Relaxed structures from a DFT study of these cases, among others:
- the reaction Mg* + F* + CH3OH(g) → Mg(OCH3)* + HF(g) at a top Mg atom (originally bonded to 5 F) on MgF2(110)
- the reaction Mg(OCH3)* + F* → Mg vacancy + MgF(OCH3)(g) at a top Mg atom (originally bonded to 5 F) on MgF2(110)
- the reaction Mg* + 2 F* → Mg vacancy + MgF2(g) at a top Mg atom (originally bonded to 5 F) on MgF2(110)
- the reaction Mg* + 2 F* + CH3OH(g) → Mg vacancy + MgF(OCH3)(g) + HF(g) at a top Mg atom (originally bonded to 5 F) on MgF2(110)
- the vacancy left by removing a top Mg atom (originally bonded to 5 F) and 2 F on MgF2(110)
- the etch reaction MgF2(s) + CH3OH(g) → MgF(OCH3)(g) + HF(g) of bulk MgF2 (P42/mnm)
- the reaction Mg* + F* + Si(CH3)3(OCH3)(g) → Mg(OCH3)* + SiF(CH3)3(g) at a top Mg atom (originally bonded to 5 F) on MgF2(110)
- the reaction Mg* + 2 F* + Si(CH3)3(OCH3)(g) → Mg vacancy + MgF(OCH3)(g) + SiF(CH3)3(g) at a top Mg atom (originally bonded to 5 F) on MgF2(110)

They can include metastable forms and reference structures, such as a clean host or a free molecule. Learned potentials proposed many of the starting structures, and made any amorphous part.

A slab (1 C, 95 F, 3 H, 48 Mg and 1 O atoms), relaxed in r2SCAN+rVV10 with the first 40 atoms held:
148
Lattice="13.0206 0 0 6.5103 12.1487 0 0 0 30" pbc="T T F"
F 0.002 -0.001 6
F 6.512 -0.001 6
F 6.512 3.036 6
F 13.023 3.036 6
F 6.512 6.074 6
F 13.022 6.073 6
F 6.512 9.111 6
F 13.022 9.111 6
Mg 6.51 1.518 7.135
Mg 13.02 1.518 7.135
Mg 6.51 4.555 7.135
Mg 13.02 4.555 7.135
Mg 6.51 7.592 7.135
Mg 13.02 7.592 7.135
Mg 6.51 10.629 7.135
Mg 13.02 10.629 7.135
F 2.028 1.517 7.167
F 4.482 1.518 7.162
F 8.538 1.517 7.167
F 10.992 1.518 7.162
F 4.481 4.555 7.162
F 8.538 4.554 7.167
F 10.992 4.554 7.162
F 15.048 4.555 7.167
F 4.481 7.592 7.163
F 8.538 7.591 7.167
F 10.992 7.591 7.162
F 15.048 7.592 7.167
F 8.538 10.629 7.167
F 10.992 10.629 7.162
F 15.048 10.629 7.167
F 17.503 10.629 7.162
Mg 3.255 -0.001 7.346
Mg 9.765 -0.001 7.346
Mg 3.255 3.036 7.346
Mg 9.765 3.036 7.346
Mg 3.255 6.074 7.346
Mg 9.765 6.073 7.346
Mg 9.765 9.11 7.346
Mg 16.275 9.111 7.346
F 6.502 -0.001 8.549
F 6.502 3.036 8.549
F 13.013 3.037 8.553
F 6.499 6.074 8.551
F 13.011 6.074 8.551
F 6.5 9.111 8.551
F 13.01 9.111 8.551
F 19.523 12.147 8.553
F 9.789 -0.001 9.258
F 3.277 3.037 9.259
F 9.789 3.036 9.258
F 3.272 6.07 9.259
F 9.787 6.075 9.258
F 9.782 9.114 9.259
F 16.298 9.11 9.258
F 9.787 12.147 9.26
Mg 0.019 0.001 10.54
F 1.311 1.518 10.5
Mg 3.268 1.517 10.531
F 7.822 1.518 10.502
Mg 9.778 1.518 10.534
Mg 6.529 3.037 10.53
Mg 13.039 3.036 10.54
Mg 3.26 4.552 10.536
F 7.819 4.561 10.502
Mg 9.775 4.556 10.532
F 14.326 4.56 10.511
Mg 6.518 6.073 10.534
Mg 13.028 6.075 10.533
F 7.815 7.592 10.513
Mg 9.77 7.595 10.531
F 14.325 7.592 10.513
Mg 16.281 7.59 10.531
Mg 6.518 9.11 10.534
Mg 13.028 9.112 10.534
F 7.816 10.625 10.511
Mg 9.77 10.632 10.537
F 14.329 10.623 10.502
Mg 16.285 10.628 10.532
Mg 13.039 12.147 10.53
F 5.224 1.518 10.561
F 11.737 1.518 10.568
F 5.218 4.549 10.56
F 11.733 4.55 10.565
F 5.217 7.591 10.553
F 11.728 7.593 10.553
F 11.728 10.635 10.56
F 18.244 10.635 10.566
F 3.204 0.006 11.812
F 3.205 3.03 11.81
F 9.749 3.039 11.803
F 9.75 6.078 11.803
F 16.264 6.072 11.808
F 9.754 9.112 11.808
F 16.26 9.106 11.803
F 16.259 12.145 11.803
F 0.103 0.012 12.532
F 13.123 3.025 12.531
F 6.602 3.05 12.507
F 6.555 6.074 12.517
F 13.068 6.075 12.518
F 6.557 9.109 12.517
F 13.067 9.11 12.518
F 13.113 12.133 12.507
Mg 3.289 0.012 13.725
F 4.566 1.517 13.707
Mg 3.293 3.024 13.722
Mg 9.802 3.038 13.714
Mg 3.27 6.068 13.72
Mg 9.778 6.078 13.714
Mg 9.78 9.116 13.721
Mg 16.289 9.105 13.714
Mg 16.313 12.145 13.714
F 11.027 1.518 13.816
F 11.017 4.572 13.831
F 17.527 10.612 13.83
Mg 6.553 1.517 13.902
F 4.51 4.556 13.858
Mg 6.537 4.552 13.93
F 8.568 4.551 13.949
Mg 13.04 4.557 13.929
F 4.5 7.587 13.878
Mg 6.527 7.59 13.934
F 8.557 7.595 13.928
F 11.011 7.596 13.878
Mg 13.038 7.593 13.934
F 15.067 7.588 13.928
Mg 6.53 10.626 13.929
F 11.018 10.629 13.86
Mg 13.046 10.632 13.93
F 15.078 10.633 13.949
F 8.578 1.517 13.951
Mg 13.062 1.518 13.96
F 15.072 4.552 13.962
F 8.561 10.63 13.962
O 2.108 1.519 14.355
F 6.476 0.01 15.057
F 6.476 3.025 15.057
F 12.885 3.055 15.083
F 6.51 6.07 15.069
F 13.015 6.074 15.07
F 6.503 9.11 15.07
F 13.019 9.114 15.069
F 19.392 12.128 15.083
C 2.275 1.543 15.8
H 3.336 1.422 16.066
H 1.909 2.49 16.205
H 1.692 0.741 16.255

A molecule (1 C, 1 F, 3 H, 1 Mg and 1 O atoms), relaxed in r2SCAN+rVV10:
7
pbc="F F F"
Mg -0.255 -0.75 -1.799
F -0.483 -1.415 -3.399
O -0.027 -0.082 -0.196
C 0.153 0.446 1.072
H -0.801 0.533 1.609
H 0.597 1.449 1.032
H 0.816 -0.182 1.681
